Relaxed structures: P63/mmc Ti(10-10) on R-3m AgScO2(01-12)

6 cells of Ti(10-10) on 4 of AgScO2(01-12), with [0001] along [4-1-3-1]; the film is strained by +3.5% and −2.0% in the plane and −1.2% along its normal. The learned potential PET-MAD placed the film on the substrate, for up to three pairs of terminations. DFT then relaxed up to 6 Å on each side of the interface, with the rest of the substrate held and the rest of the film rigid, and the same atoms of each slab alone.

The interface (Ag28O56Sc28Ti60), relaxed in r2SCAN+rVV10:
172
Lattice="6.3988 6.4604 0 -6.3988 6.4604 0 0 0 43.2" pbc="T T F"
O -3.2 3.623 6.946
O -0.001 3.623 6.946
O 3.198 3.623 6.946
O -0.001 10.083 6.946
Ag -0.001 1.649 7.525
Sc -1.598 4.682 7.535
Sc 1.601 4.682 7.535
Ag -3.2 8.109 7.525
Ag -0.001 8.11 7.525
Ag 3.198 8.11 7.525
Sc -1.598 11.142 7.535
Sc 1.601 11.142 7.535
O -3.199 6.079 7.971
O 0 6.079 7.971
O 3.199 6.079 7.971
O 0 12.54 7.971
O -1.599 4.469 9.549
O 1.6 4.469 9.549
O -1.599 10.929 9.549
O 1.6 10.929 9.549
Ag -1.599 2.486 10.131
Ag 1.601 2.486 10.131
Sc -3.2 5.757 10.055
Sc 0 5.757 10.055
Sc 3.199 5.757 10.055
Ag -1.599 8.946 10.131
Ag 1.601 8.946 10.131
Sc 0 12.217 10.055
O -4.798 6.96 10.666
O -1.599 6.96 10.666
O 1.601 6.96 10.666
O 4.8 6.96 10.666
O -3.199 5.272 12.125
O 0 5.272 12.125
O 3.199 5.272 12.125
O 0 11.732 12.125
Ag -3.199 3.292 12.716
Ag 0 3.292 12.716
Ag 3.199 3.292 12.716
Sc -4.799 6.522 12.716
Sc -1.6 6.522 12.716
Sc 1.6 6.522 12.716
Sc 4.799 6.522 12.716
Ag 0 9.752 12.716
O 0 1.311 13.307
O -3.199 7.772 13.307
O 0 7.772 13.307
O 3.199 7.772 13.307
O -4.799 6.064 14.78
O -1.6 6.064 14.78
O 1.6 6.064 14.78
O 4.799 6.064 14.78
Sc 0 0.854 15.371
Ag -1.6 4.084 15.371
Ag 1.6 4.084 15.371
Sc -3.199 7.314 15.371
Sc 0 7.314 15.371
Sc 3.199 7.314 15.371
Ag -1.6 10.544 15.371
Ag 1.6 10.544 15.371
O -1.6 2.103 15.962
O 1.6 2.103 15.962
O -1.6 8.564 15.962
O 1.6 8.564 15.962
O 0 0.396 17.436
O -3.199 6.856 17.436
O 0 6.856 17.436
O 3.199 6.856 17.436
Sc -1.6 1.646 18.026
Sc 1.6 1.646 18.026
Ag -3.199 4.876 18.026
Ag 0 4.876 18.026
Ag 3.199 4.876 18.026
Sc -1.6 8.106 18.026
Sc 1.6 8.106 18.026
Ag 0 11.336 18.026
O 0 2.896 18.617
O -3.199 9.356 18.617
O 0 9.356 18.617
O 3.199 9.356 18.617
O -4.823 7.67 20.109
O -1.607 7.666 20.084
O 1.612 7.694 20.076
O 4.794 7.655 20.104
Sc -0.031 2.459 20.663
Ag 4.856 5.658 20.727
Ag 1.644 5.763 20.726
Sc -3.184 8.903 20.659
Sc -0.01 8.906 20.662
Sc 3.192 8.881 20.656
Ag -4.792 5.704 20.764
Ag -1.665 5.747 20.888
O 1.592 3.739 20.987
O 1.631 10.135 21.241
O -1.709 3.693 21.263
O -1.563 10.117 21.329
O 0.044 8.453 22.661
O -0.004 2.436 22.77
O -3.313 8.709 22.752
Sc 1.615 3.602 23.001
O 3.197 8.536 23.077
Sc 1.534 9.705 23.232
Sc -1.668 3.42 23.297
Ag 3.691 5.789 23.31
Ag -3.584 6.229 23.39
Sc -1.552 9.412 23.38
Ag 0.28 6.241 23.902
Ag 0.044 0.429 23.986
O 0.197 10.392 24.61
O 1.52 3.426 24.979
Ti 3.096 7.72 25.062
O -1.657 2.528 25.314
O -2.367 9.785 25.329
Ti -2.041 6.017 25.711
Ti -1.15 11.428 25.722
Ti -4.854 5.423 25.843
Ti -0.11 3.921 25.904
Ti -4.317 8.304 25.929
Ti 0.957 9.217 26.044
Ti 2.613 4.709 26.131
Ti -2.869 3.61 26.523
Ti -0.695 1.267 26.578
Ti 0.594 6.553 26.595
Ti -1.628 8.673 26.689
Ti -3.299 6.917 28.098
Ti 2.239 8.101 28.118
Ti 1.035 2.936 28.224
Ti 4.119 6.061 28.168
Ti -0.008 10.559 28.151
Ti -1.156 5.058 28.276
Ti -5.972 6.721 28.905
Ti -2.676 9.763 28.913
Ti -1.609 2.315 28.972
Ti -3.804 4.374 29.016
Ti 1.52 5.546 29.015
Ti -0.525 7.755 28.957
Ti -0.045 3.922 30.726
Ti -2.178 6.075 30.726
Ti 3.154 7.152 30.726
Ti -4.311 8.229 30.726
Ti 1.021 9.305 30.726
Ti -1.112 11.459 30.726
Ti -0.579 1.234 31.481
Ti -2.712 3.388 31.481
Ti 2.62 4.464 31.481
Ti -4.845 5.541 31.481
Ti 0.487 6.618 31.481
Ti -1.645 8.771 31.481
Ti 1.019 2.841 33.228
Ti -1.114 4.995 33.228
Ti 4.219 6.072 33.228
Ti -3.247 7.148 33.228
Ti 2.086 8.225 33.228
Ti -0.047 10.379 33.228
Ti -1.648 2.306 33.952
Ti -3.781 4.459 33.952
Ti 1.552 5.536 33.952
Ti -5.914 6.613 33.952
Ti -0.581 7.69 33.952
Ti -2.714 9.843 33.952
Ti -0.047 3.915 35.598
Ti -2.18 6.069 35.598
Ti 3.152 7.145 35.598
Ti -4.313 8.222 35.598
Ti 1.019 9.299 35.598
Ti -1.114 11.452 35.598
Ti -0.583 1.225 36.334
Ti -2.716 3.378 36.334
Ti 2.616 4.455 36.334
Ti -4.849 5.532 36.334
Ti 0.483 6.608 36.334
Ti -1.65 8.762 36.334

The strained slab of P63/mmc Ti(10-10) alone (Ti60), relaxed in r2SCAN+rVV10:
60
Lattice="6.3988 6.4604 0 -6.3988 6.4604 0 0 0 24" pbc="T T F"
Ti -0.169 3.905 6.678
Ti -2.31 6.065 6.674
Ti 3.02 7.144 6.674
Ti -4.441 8.218 6.676
Ti 0.896 9.291 6.678
Ti -1.24 11.445 6.676
Ti -0.712 1.221 7.433
Ti -2.842 3.376 7.434
Ti 2.49 4.454 7.434
Ti -4.976 5.53 7.434
Ti 0.355 6.605 7.433
Ti -1.777 8.758 7.434
Ti 0.903 2.825 9.124
Ti -1.234 4.982 9.125
Ti 4.099 6.059 9.126
Ti -3.364 7.132 9.127
Ti 1.97 8.208 9.126
Ti -0.166 10.364 9.124
Ti -1.768 2.295 9.859
Ti -3.903 4.446 9.859
Ti 1.429 5.522 9.859
Ti -6.036 6.6 9.859
Ti -0.702 7.678 9.859
Ti -2.835 9.831 9.858
Ti -0.165 3.904 11.621
Ti -2.298 6.057 11.621
Ti 3.034 7.134 11.621
Ti -4.431 8.211 11.621
Ti 0.902 9.287 11.621
Ti -1.231 11.441 11.621
Ti -0.699 1.216 12.376
Ti -2.831 3.369 12.376
Ti 2.501 4.446 12.376
Ti -4.965 5.523 12.376
Ti 0.368 6.6 12.376
Ti -1.765 8.753 12.376
Ti 0.899 2.823 14.123
Ti -1.233 4.977 14.123
Ti 4.099 6.053 14.123
Ti -3.366 7.13 14.123
Ti 1.966 8.207 14.123
Ti -0.167 10.361 14.123
Ti -1.767 2.288 14.846
Ti -3.9 4.441 14.846
Ti 1.432 5.518 14.846
Ti -6.033 6.595 14.846
Ti -0.701 7.672 14.846
Ti -2.834 9.825 14.846
Ti -0.167 3.897 16.493
Ti -2.3 6.051 16.493
Ti 3.032 7.127 16.493
Ti -4.433 8.204 16.493
Ti 0.9 9.281 16.493
Ti -1.233 11.434 16.493
Ti -0.703 1.207 17.229
Ti -2.836 3.36 17.229
Ti 2.496 4.437 17.229
Ti -4.969 5.513 17.229
Ti 0.363 6.59 17.229
Ti -1.77 8.744 17.229
